Relaxed structures from a DFT study of Ni on Se's site in free-standing monolayer 2H-WSe2

They can include metastable forms and reference structures, such as a clean host or a free molecule. Learned potentials proposed many of the starting structures, and made any amorphous part.

A slab (NiSe71W36, charge -2, net moment 2 μB), relaxed in HSE06:
108
Lattice="19.7233 0 0 -9.8616 17.0809 0 0 0 19" pbc="T T F"
Se 0 1.897 7.809
Se 3.319 1.885 7.801
Se 16.404 1.886 7.801
Se -1.65 4.779 7.8
Se 1.65 4.776 7.802
Se -8.192 16.109 7.801
Se 8.193 16.11 7.802
Se 6.584 1.895 7.862
Se 9.862 1.896 7.878
Se 13.139 1.895 7.862
Se 4.933 4.745 7.863
Se 8.22 4.743 7.878
Se 11.504 4.743 7.879
Se 14.79 4.745 7.864
Se -3.29 7.6 7.863
Se 0 7.605 7.855
Se 3.29 7.6 7.862
Se 6.575 7.592 7.878
Se 9.862 7.591 7.885
Se 13.149 7.592 7.879
Se -4.93 10.439 7.879
Se -1.644 10.445 7.869
Se 1.643 10.444 7.869
Se 4.93 10.438 7.878
Se 8.217 10.437 7.879
Se 11.507 10.437 7.879
Se -6.568 13.278 7.863
Se -3.281 13.281 7.87
Se 0 13.285 7.874
Se 3.282 13.281 7.869
Se 6.568 13.278 7.862
Se 9.861 13.283 7.864
Se -4.919 16.124 7.855
Se -1.637 16.128 7.869
Se 1.639 16.128 7.869
Se 4.92 16.125 7.855
W 1.672 2.86 9.431
W 18.051 2.866 9.429
W 9.864 17.047 9.43
W 3.283 0.002 9.486
W 16.442 0.003 9.486
W 4.925 2.832 9.506
W 8.216 2.843 9.535
W 11.508 2.842 9.536
W 14.799 2.831 9.506
W -3.271 5.695 9.506
W -0.002 5.687 9.486
W 3.272 5.695 9.506
W 6.572 5.691 9.532
W 9.862 5.69 9.541
W 13.151 5.692 9.532
W -4.927 8.539 9.536
W -1.644 8.545 9.523
W 1.644 8.545 9.523
W 4.927 8.539 9.535
W 8.216 8.541 9.541
W 11.508 8.541 9.542
W -6.573 11.391 9.536
W -3.283 11.389 9.535
W 0 11.387 9.533
W 3.283 11.389 9.534
W 6.573 11.391 9.536
W 9.862 11.39 9.533
W -8.209 14.246 9.507
W -4.926 14.23 9.523
W -1.643 14.233 9.533
W 1.644 14.233 9.533
W 4.927 14.23 9.523
W 8.208 14.247 9.506
W -3.282 17.077 9.523
W 0 17.076 9.535
W 3.283 17.078 9.523
Ni 0 1.898 11.018
Se 3.226 1.895 11.15
Se 16.499 1.897 11.148
Se -1.612 4.692 11.15
Se 1.611 4.691 11.148
Se 8.249 16.186 11.149
Se 6.555 1.894 11.184
Se 9.862 1.894 11.195
Se 13.169 1.894 11.185
Se 4.908 4.731 11.169
Se 8.211 4.74 11.197
Se 11.513 4.74 11.197
Se 14.815 4.731 11.168
Se -3.274 7.576 11.184
Se 0 7.57 11.165
Se 3.275 7.575 11.184
Se 6.567 7.586 11.196
Se 9.862 7.591 11.2
Se 13.156 7.586 11.197
Se -4.928 10.44 11.195
Se -1.641 10.433 11.193
Se 1.642 10.433 11.193
Se 4.928 10.439 11.194
Se 8.218 10.446 11.197
Se 11.505 10.446 11.197
Se -6.581 13.303 11.185
Se -3.29 13.289 11.193
Se 0.001 13.285 11.194
Se 3.291 13.288 11.193
Se 6.581 13.304 11.185
Se 9.861 13.311 11.169
Se -4.949 16.142 11.166
Se -1.648 16.132 11.193
Se 1.649 16.132 11.193
Se 4.95 16.142 11.165
Se -8.247 16.185 11.15

A slab (NiSe71W36, charge +1, net moment 1 μB), relaxed in HSE06:
108
Lattice="19.7233 0 0 -9.8616 17.0809 0 0 0 19" pbc="T T F"
Se 0.004 1.895 7.699
Se 3.285 1.914 7.791
Se 13.151 1.906 7.85
Se 16.438 1.914 7.79
Se -1.656 4.735 7.79
Se 1.659 4.738 7.785
Se 4.936 4.746 7.848
Se -3.293 7.586 7.85
Se 0 7.593 7.835
Se 3.294 7.587 7.847
Se 1.646 10.438 7.849
Se 3.289 13.283 7.849
Se 6.582 13.281 7.847
Se 9.863 13.279 7.848
Se -8.233 16.125 7.791
Se -4.934 16.134 7.841
Se 4.93 16.131 7.835
Se 8.232 16.122 7.786
Se 6.572 1.906 7.851
Se 9.862 1.903 7.862
Se 8.221 4.746 7.863
Se 11.505 4.747 7.864
Se 14.79 4.746 7.85
Se 6.579 7.591 7.862
Se 9.863 7.59 7.868
Se 13.147 7.59 7.864
Se -4.935 10.435 7.862
Se -1.647 10.438 7.85
Se 4.935 10.436 7.859
Se 8.22 10.435 7.862
Se 11.505 10.435 7.863
Se -6.582 13.283 7.85
Se -3.291 13.284 7.852
Se -0.001 13.286 7.853
Se -1.645 16.136 7.852
Se 1.642 16.135 7.85
W -0.008 0.06 9.406
W -1.58 2.811 9.4
W 1.587 2.823 9.406
W 3.247 0.023 9.466
W 6.565 0.007 9.508
W 9.861 0.001 9.517
W 13.157 0.006 9.505
W 16.473 0.018 9.461
W 4.906 2.846 9.501
W 8.211 2.848 9.523
W 11.513 2.847 9.523
W 14.819 2.843 9.501
W -3.271 5.673 9.5
W 0.003 5.653 9.46
W 3.274 5.675 9.498
W 6.572 5.692 9.522
W 9.863 5.692 9.53
W 13.154 5.691 9.523
W -4.927 8.533 9.522
W -1.644 8.53 9.505
W 1.646 8.531 9.503
W 4.929 8.534 9.519
W 8.218 8.54 9.528
W 11.507 8.54 9.529
W -6.579 11.393 9.522
W -3.288 11.387 9.516
W 0 11.383 9.511
W 3.288 11.387 9.514
W 6.579 11.392 9.519
W 9.862 11.39 9.521
W -4.942 14.239 9.508
W -1.648 14.237 9.513
W 1.647 14.236 9.511
W 4.94 14.237 9.503
W -8.229 14.255 9.501
W 8.228 14.254 9.498
Se 3.201 1.898 11.128
Se 16.524 1.889 11.124
Se -1.593 4.674 11.124
Se 1.601 4.679 11.126
Se 0.002 7.553 11.145
Se 4.965 16.15 11.145
Se -8.261 16.205 11.128
Se -4.967 16.153 11.148
Se 8.254 16.201 11.126
Se 6.549 1.899 11.172
Se 9.862 1.897 11.181
Se 13.175 1.896 11.171
Se 4.915 4.737 11.17
Se 8.213 4.742 11.188
Se 11.512 4.741 11.188
Se 14.811 4.734 11.171
Se -3.273 7.57 11.171
Se 3.275 7.571 11.169
Se 6.569 7.589 11.186
Se 9.862 7.591 11.192
Se 13.155 7.588 11.188
Se -4.93 10.438 11.181
Se -1.642 10.428 11.172
Se 1.643 10.429 11.171
Se 4.93 10.439 11.178
Se 8.218 10.444 11.186
Se 11.505 10.444 11.188
Se -6.588 13.306 11.172
Se -3.295 13.292 11.174
Se 0 13.285 11.171
Se 3.295 13.291 11.171
Se 6.586 13.305 11.169
Se 9.86 13.302 11.169
Se -1.653 16.136 11.174
Se 1.653 16.135 11.172
Ni -0.023 1.908 11.301

A slab (NiSe71W36, charge +1, net moment 1 μB), relaxed in r2SCAN+rVV10:
108
Lattice="19.7951 0 0 -9.8975 17.143 0 0 0 19" pbc="T T F"
Se 0.001 1.905 7.765
Se 3.304 1.916 7.827
Se 16.492 1.91 7.829
Se -1.659 4.776 7.811
Se 1.662 4.762 7.825
Se -8.24 16.176 7.811
Se 8.249 16.185 7.828
Se 6.6 1.911 7.887
Se 9.896 1.907 7.898
Se 13.196 1.912 7.889
Se 4.951 4.763 7.886
Se 8.248 4.764 7.9
Se 11.545 4.762 7.899
Se 14.841 4.763 7.881
Se -3.303 7.619 7.883
Se 0.001 7.624 7.872
Se 3.305 7.618 7.887
Se 6.6 7.618 7.9
Se 9.895 7.617 7.902
Se 13.193 7.621 7.895
Se -4.951 10.474 7.892
Se -1.65 10.48 7.887
Se 1.655 10.478 7.89
Se 4.95 10.473 7.897
Se 8.246 10.474 7.899
Se 11.547 10.472 7.895
Se -6.601 13.33 7.883
Se -3.296 13.332 7.887
Se 0.002 13.334 7.892
Se 3.302 13.334 7.893
Se 6.604 13.33 7.889
Se 9.896 13.328 7.88
Se -4.944 16.189 7.873
Se -1.647 16.195 7.891
Se 1.651 16.193 7.894
Se 4.942 16.187 7.877
W 0.021 0.023 9.449
W -1.618 2.865 9.449
W 3.272 0.014 9.506
W 6.591 0.005 9.548
W 16.514 0.01 9.513
W 1.615 2.84 9.457
W 4.927 2.85 9.539
W 14.871 2.854 9.539
W -3.287 5.697 9.532
W -0.001 5.683 9.504
W 3.283 5.699 9.538
W -1.649 8.568 9.544
W 1.65 8.564 9.547
W -8.258 14.306 9.533
W -4.952 14.288 9.545
W 8.258 14.309 9.538
W 9.9 0.002 9.561
W 13.207 0.008 9.552
W 8.243 2.858 9.563
W 11.549 2.855 9.563
W 6.594 5.712 9.563
W 9.898 5.714 9.568
W 13.201 5.715 9.558
W -4.946 8.568 9.557
W 4.947 8.566 9.563
W 8.248 8.572 9.568
W 11.545 8.57 9.565
W -6.599 11.433 9.557
W -3.301 11.428 9.555
W 0.002 11.426 9.555
W 3.302 11.43 9.56
W 6.598 11.432 9.562
W 9.9 11.431 9.558
W -1.65 14.289 9.555
W 1.651 14.287 9.558
W 4.96 14.29 9.552
Ni -0.051 1.87 11.067
Se 3.216 1.901 11.175
Se 6.574 1.905 11.216
Se 9.896 1.904 11.229
Se 13.223 1.91 11.217
Se 16.582 1.906 11.174
Se -1.61 4.708 11.176
Se 1.605 4.695 11.175
Se 4.928 4.75 11.211
Se 8.242 4.76 11.231
Se 11.554 4.76 11.229
Se 14.864 4.755 11.209
Se -3.287 7.598 11.209
Se -0.002 7.585 11.192
Se 3.286 7.598 11.216
Se 6.594 7.615 11.231
Se 9.897 7.619 11.235
Se 13.202 7.618 11.227
Se -4.949 10.476 11.223
Se -1.649 10.469 11.217
Se 1.65 10.467 11.219
Se 4.948 10.475 11.228
Se 8.249 10.483 11.229
Se 11.549 10.482 11.227
Se -3.305 13.338 11.217
Se -0.001 13.332 11.222
Se 3.307 13.34 11.222
Se -6.611 13.354 11.209
Se 6.617 13.353 11.216
Se 9.9 13.351 11.209
Se -4.979 16.205 11.194
Se -1.659 16.195 11.22
Se 1.66 16.195 11.222
Se 4.975 16.205 11.204
Se -8.276 16.252 11.177
Se 8.291 16.263 11.174

A slab (NiSe71W36, charge +1, net moment 1 μB), relaxed in rev-vdW-DF2:
108
Lattice="19.8263 0 0 -9.9132 17.1701 0 0 0 19" pbc="T T F"
Se -0.001 1.908 7.753
Se 3.307 1.917 7.811
Se 16.52 1.917 7.812
Se -1.664 4.774 7.804
Se 1.663 4.773 7.804
Se -8.261 16.207 7.805
Se 8.262 16.209 7.806
Se 6.61 1.914 7.869
Se 9.913 1.91 7.879
Se 13.217 1.914 7.869
Se 4.959 4.769 7.865
Se 8.261 4.77 7.88
Se 11.564 4.77 7.88
Se 14.867 4.769 7.865
Se -3.309 7.631 7.865
Se 0 7.633 7.854
Se 3.309 7.63 7.866
Se 6.611 7.632 7.878
Se 9.913 7.629 7.882
Se 13.214 7.632 7.878
Se -4.959 10.491 7.875
Se -1.655 10.495 7.869
Se 1.655 10.495 7.87
Se 4.959 10.49 7.876
Se 8.26 10.491 7.878
Se 11.566 10.491 7.877
Se -6.613 13.351 7.866
Se -3.304 13.355 7.871
Se 0 13.355 7.872
Se 3.305 13.355 7.872
Se 6.614 13.352 7.867
Se 9.913 13.351 7.863
Se -4.954 16.214 7.858
Se -1.652 16.22 7.873
Se 1.653 16.22 7.873
Se 4.955 16.215 7.858
W 0.001 0.026 9.456
W 3.28 0.014 9.51
W 6.6 0.006 9.548
W 13.227 0.006 9.548
W 16.547 0.015 9.511
W -1.619 2.855 9.459
W 1.619 2.853 9.458
W 4.934 2.855 9.537
W 14.892 2.855 9.537
W -3.291 5.71 9.533
W -0.001 5.691 9.506
W 3.29 5.708 9.534
W -1.651 8.579 9.543
W 1.651 8.579 9.544
W -8.268 14.329 9.534
W -4.964 14.311 9.546
W 4.965 14.312 9.547
W 8.269 14.33 9.536
W 9.913 0.001 9.558
W 8.257 2.861 9.56
W 11.569 2.861 9.56
W 6.604 5.722 9.558
W 9.913 5.722 9.565
W 13.222 5.723 9.557
W -4.954 8.581 9.556
W 4.954 8.58 9.558
W 8.262 8.585 9.563
W 11.564 8.585 9.563
W -3.307 11.447 9.554
W 0 11.444 9.552
W 3.307 11.447 9.555
W 9.913 11.449 9.555
W -6.609 11.451 9.556
W 6.609 11.452 9.558
W -1.653 14.311 9.554
W 1.653 14.311 9.554
Ni -0.003 1.888 11.091
Se 3.223 1.907 11.192
Se 6.584 1.91 11.231
Se 9.913 1.906 11.242
Se 13.242 1.911 11.231
Se 16.603 1.908 11.193
Se -1.614 4.712 11.192
Se 1.611 4.709 11.193
Se 4.938 4.759 11.224
Se 8.254 4.767 11.243
Se 11.572 4.768 11.243
Se 14.888 4.76 11.224
Se -3.292 7.612 11.226
Se 0 7.598 11.208
Se 3.291 7.611 11.227
Se 6.604 7.629 11.242
Se 9.913 7.63 11.247
Se 13.222 7.629 11.242
Se -4.956 10.492 11.238
Se -1.652 10.485 11.231
Se 1.652 10.484 11.232
Se 4.956 10.492 11.239
Se 8.261 10.499 11.241
Se 11.566 10.499 11.241
Se -6.623 13.374 11.228
Se -3.311 13.36 11.233
Se 0 13.353 11.235
Se 3.311 13.36 11.234
Se 6.624 13.375 11.229
Se 9.914 13.372 11.223
Se -4.985 16.23 11.213
Se -1.662 16.221 11.234
Se 1.662 16.221 11.235
Se 4.986 16.231 11.214
Se -8.295 16.279 11.193
Se 8.297 16.282 11.194

A slab (NiSe71W36), relaxed in rev-vdW-DF2:
108
Lattice="19.8263 0 0 -9.9132 17.1701 0 0 0 19" pbc="T T F"
Se 0 1.908 7.743
Se 3.313 1.916 7.812
Se 16.514 1.917 7.814
Se -1.665 4.771 7.813
Se 1.663 4.772 7.813
Se -8.265 16.205 7.813
Se 8.265 16.204 7.813
Se 6.611 1.912 7.876
Se 9.913 1.91 7.89
Se 13.215 1.912 7.877
Se 4.96 4.771 7.874
Se 8.263 4.771 7.891
Se 11.564 4.77 7.891
Se 14.866 4.771 7.875
Se -3.309 7.631 7.877
Se 0 7.634 7.866
Se 3.309 7.631 7.876
Se 6.61 7.632 7.891
Se 9.913 7.631 7.897
Se 13.216 7.632 7.891
Se -4.959 10.491 7.89
Se -1.654 10.494 7.882
Se 1.654 10.494 7.882
Se 4.959 10.491 7.89
Se 8.261 10.491 7.891
Se 11.565 10.491 7.891
Se -6.611 13.35 7.876
Se -3.305 13.352 7.882
Se 0 13.354 7.885
Se 3.304 13.352 7.882
Se 6.611 13.35 7.876
Se 9.913 13.35 7.875
Se -4.953 16.214 7.866
Se -1.651 16.217 7.882
Se 1.65 16.217 7.882
Se 4.953 16.214 7.866
W 0 0.044 9.457
W 3.276 0.016 9.512
W 16.549 0.015 9.512
W -1.614 2.839 9.458
W 1.615 2.84 9.456
W 4.937 2.856 9.542
W 14.889 2.855 9.543
W -3.29 5.71 9.543
W 0 5.691 9.512
W 3.289 5.71 9.542
W -8.265 14.328 9.542
W 8.265 14.327 9.542
W 6.603 0.004 9.554
W 9.913 -0.001 9.566
W 13.223 0.004 9.555
W 8.255 2.861 9.569
W 11.572 2.861 9.569
W 6.605 5.721 9.567
W 9.913 5.722 9.576
W 13.221 5.721 9.568
W -4.953 8.58 9.569
W -1.653 8.578 9.555
W 1.653 8.578 9.555
W 4.953 8.58 9.569
W 8.26 8.586 9.576
W 11.567 8.586 9.576
W -3.304 11.447 9.566
W 0 11.443 9.564
W 3.304 11.447 9.566
W -6.611 11.452 9.569
W 6.611 11.452 9.569
W 9.913 11.451 9.567
W -4.964 14.311 9.554
W -1.655 14.31 9.564
W 1.655 14.31 9.564
W 4.963 14.311 9.555
Ni 0.003 1.909 11.102
Se 3.223 1.907 11.192
Se 6.583 1.908 11.237
Se 9.913 1.907 11.248
Se 13.243 1.908 11.237
Se 16.603 1.906 11.192
Se -1.611 4.699 11.193
Se 1.61 4.699 11.192
Se 4.936 4.758 11.23
Se 14.889 4.758 11.231
Se -3.292 7.609 11.238
Se 0 7.595 11.216
Se 3.292 7.608 11.237
Se -4.956 10.493 11.248
Se -1.651 10.483 11.243
Se 1.651 10.483 11.242
Se 4.956 10.493 11.247
Se -6.622 13.377 11.237
Se -3.312 13.36 11.242
Se 0 13.354 11.243
Se 3.312 13.361 11.242
Se 6.622 13.377 11.237
Se 9.913 13.377 11.231
Se -4.988 16.234 11.215
Se -1.662 16.22 11.242
Se 1.661 16.22 11.242
Se 4.988 16.234 11.216
Se -8.301 16.287 11.192
Se 8.3 16.286 11.192
Se 8.254 4.766 11.253
Se 11.572 4.766 11.253
Se 6.602 7.627 11.252
Se 9.913 7.631 11.257
Se 13.223 7.627 11.253
Se 8.261 10.5 11.253
Se 11.565 10.5 11.252

A slab (NiSe71W36, charge -1, net moment 1 μB), relaxed in rev-vdW-DF2:
108
Lattice="19.8263 0 0 -9.9132 17.1701 0 0 0 19" pbc="T T F"
Se -0.019 1.896 7.758
Se 3.294 1.911 7.821
Se 16.512 1.917 7.806
Se -1.669 4.814 7.777
Se 1.65 4.76 7.821
Se 0.002 7.645 7.848
Se -8.231 16.18 7.777
Se -4.943 16.211 7.848
Se 8.264 16.203 7.806
Se 6.602 1.909 7.869
Se 9.91 1.91 7.881
Se 13.215 1.913 7.863
Se 4.946 4.763 7.874
Se 8.252 4.767 7.884
Se 11.558 4.769 7.878
Se 14.862 4.775 7.856
Se -3.311 7.647 7.853
Se 3.302 7.625 7.869
Se 6.602 7.625 7.884
Se 9.906 7.627 7.884
Se 13.212 7.633 7.872
Se -4.955 10.494 7.868
Se -1.648 10.501 7.862
Se 1.658 10.498 7.868
Se 4.957 10.488 7.881
Se 8.257 10.486 7.878
Se 11.565 10.487 7.871
Se -6.598 13.341 7.852
Se 6.611 13.35 7.863
Se 9.914 13.345 7.855
Se -3.295 13.354 7.862
Se 0.007 13.359 7.871
Se 3.309 13.355 7.871
Se -1.645 16.218 7.868
Se 1.655 16.22 7.871
Se 4.962 16.22 7.858
W -1.633 2.919 9.437
W -9.855 17.157 9.437
W 13.226 0.005 9.543
W 16.552 0.017 9.505
W 1.585 2.824 9.481
W 4.93 2.846 9.539
W 14.886 2.861 9.524
W -3.292 5.731 9.517
W -0.019 5.713 9.502
W 3.278 5.708 9.54
W 13.218 5.725 9.548
W -4.955 8.587 9.548
W -1.654 8.59 9.535
W 1.65 8.585 9.543
W -6.607 11.447 9.547
W -3.3 11.449 9.546
W 0.003 11.448 9.548
W 9.915 11.446 9.548
W -8.248 14.316 9.517
W -4.953 14.305 9.534
W -1.649 14.31 9.548
W 4.965 14.314 9.543
W 8.268 14.322 9.524
W -6.627 17.158 9.501
W -3.306 17.168 9.543
W 9.916 -0.001 9.555
W 8.25 2.857 9.56
W 11.57 2.86 9.556
W 6.595 5.715 9.561
W 9.907 5.719 9.564
W 4.947 8.578 9.56
W 8.254 8.582 9.563
W 11.564 8.584 9.557
W 3.305 11.45 9.555
W 6.61 11.451 9.556
W 1.659 14.313 9.552
Ni -0.059 1.873 11.029
Se 3.215 1.885 11.189
Se 6.58 1.9 11.229
Se 9.913 1.906 11.236
Se 13.247 1.911 11.224
Se 16.613 1.929 11.172
Se -1.626 4.738 11.193
Se 1.588 4.704 11.19
Se 4.923 4.75 11.225
Se 8.249 4.763 11.242
Se 11.572 4.768 11.236
Se 14.891 4.767 11.207
Se -3.295 7.622 11.216
Se -0.006 7.61 11.203
Se 3.283 7.61 11.229
Se 6.597 7.624 11.242
Se 9.911 7.63 11.241
Se 13.223 7.63 11.232
Se -4.953 10.495 11.227
Se -1.65 10.489 11.224
Se 1.651 10.489 11.23
Se 4.955 10.494 11.236
Se 8.263 10.499 11.236
Se 11.567 10.499 11.232
Se -6.613 13.368 11.216
Se -3.307 13.359 11.224
Se 0.004 13.357 11.228
Se 3.316 13.363 11.231
Se 6.627 13.378 11.223
Se 9.921 13.375 11.206
Se -4.978 16.222 11.202
Se -1.656 16.217 11.23
Se 1.665 16.222 11.231
Se 4.994 16.238 11.205
Se -8.275 16.255 11.192
Se 8.325 16.284 11.172

A slab (NiSe71W36, charge -2, net moment 2 μB), relaxed in rev-vdW-DF2:
108
Lattice="19.8263 0 0 -9.9132 17.1701 0 0 0 19" pbc="T T F"
Se 0.001 1.908 7.775
Se 3.328 1.902 7.788
Se 6.615 1.907 7.848
Se 13.213 1.907 7.848
Se 16.5 1.903 7.788
Se -1.659 4.792 7.787
Se 1.659 4.791 7.788
Se -3.306 7.637 7.848
Se 0 7.641 7.836
Se 3.306 7.636 7.848
Se -6.605 13.351 7.849
Se 6.605 13.35 7.848
Se -8.245 16.2 7.789
Se -4.948 16.211 7.837
Se 4.948 16.211 7.836
Se 8.245 16.199 7.787
Se 9.914 1.908 7.861
Se 4.957 4.77 7.85
Se 8.261 4.769 7.865
Se 11.565 4.769 7.865
Se 14.87 4.77 7.85
Se 6.608 7.632 7.865
Se 9.913 7.631 7.871
Se 13.218 7.632 7.865
Se -4.956 10.493 7.861
Se -1.653 10.498 7.851
Se 1.653 10.498 7.851
Se 4.957 10.493 7.861
Se 8.26 10.493 7.865
Se 11.566 10.493 7.865
Se -3.3 13.352 7.851
Se 0 13.355 7.855
Se 3.3 13.352 7.851
Se 9.913 13.355 7.85
Se -1.647 16.214 7.851
Se 1.648 16.214 7.851
W 1.667 2.869 9.446
W 18.162 2.87 9.446
W 9.912 17.154 9.446
W 3.297 0.005 9.493
W 16.53 0.004 9.493
W 4.945 2.846 9.513
W 14.883 2.846 9.513
W 8.259 2.858 9.54
W 11.568 2.858 9.54
W -3.284 5.721 9.513
W 0 5.715 9.493
W 3.285 5.721 9.513
W 6.604 5.72 9.538
W 9.913 5.72 9.547
W 13.223 5.72 9.537
W -4.952 8.585 9.54
W -1.649 8.589 9.525
W 1.649 8.589 9.525
W 4.952 8.585 9.54
W 8.258 8.587 9.547
W 11.569 8.587 9.547
W -3.301 11.449 9.536
W 0 11.446 9.533
W 3.301 11.449 9.536
W -6.606 11.451 9.54
W 6.607 11.451 9.54
W 9.913 11.453 9.538
W -8.253 14.327 9.514
W -4.951 14.309 9.526
W -1.653 14.309 9.533
W 1.653 14.309 9.533
W 4.951 14.309 9.525
W 8.253 14.327 9.513
W -3.302 17.165 9.526
W 0 17.166 9.536
W 3.303 17.165 9.525
Ni 0.001 1.908 10.963
Se 3.24 1.903 11.178
Se 6.589 1.902 11.208
Se 9.914 1.903 11.218
Se 13.239 1.902 11.207
Se 16.588 1.902 11.177
Se -1.615 4.716 11.178
Se 1.615 4.715 11.177
Se 4.931 4.755 11.194
Se 8.253 4.765 11.221
Se 11.574 4.765 11.221
Se 14.896 4.755 11.194
Se -3.289 7.616 11.207
Se 0 7.61 11.19
Se 3.289 7.616 11.207
Se 6.601 7.626 11.221
Se 9.913 7.631 11.225
Se 13.226 7.626 11.221
Se -4.952 10.495 11.218
Se -1.65 10.488 11.214
Se 1.65 10.488 11.214
Se 4.952 10.495 11.218
Se 8.261 10.503 11.221
Se 11.566 10.503 11.221
Se -6.614 13.376 11.208
Se -3.307 13.359 11.214
Se 0 13.355 11.211
Se 3.307 13.359 11.214
Se 6.614 13.375 11.208
Se 9.913 13.384 11.194
Se -4.975 16.227 11.19
Se -1.657 16.217 11.214
Se 1.657 16.217 11.214
Se 4.975 16.227 11.19
Se -8.289 16.276 11.178
Se 8.289 16.275 11.178
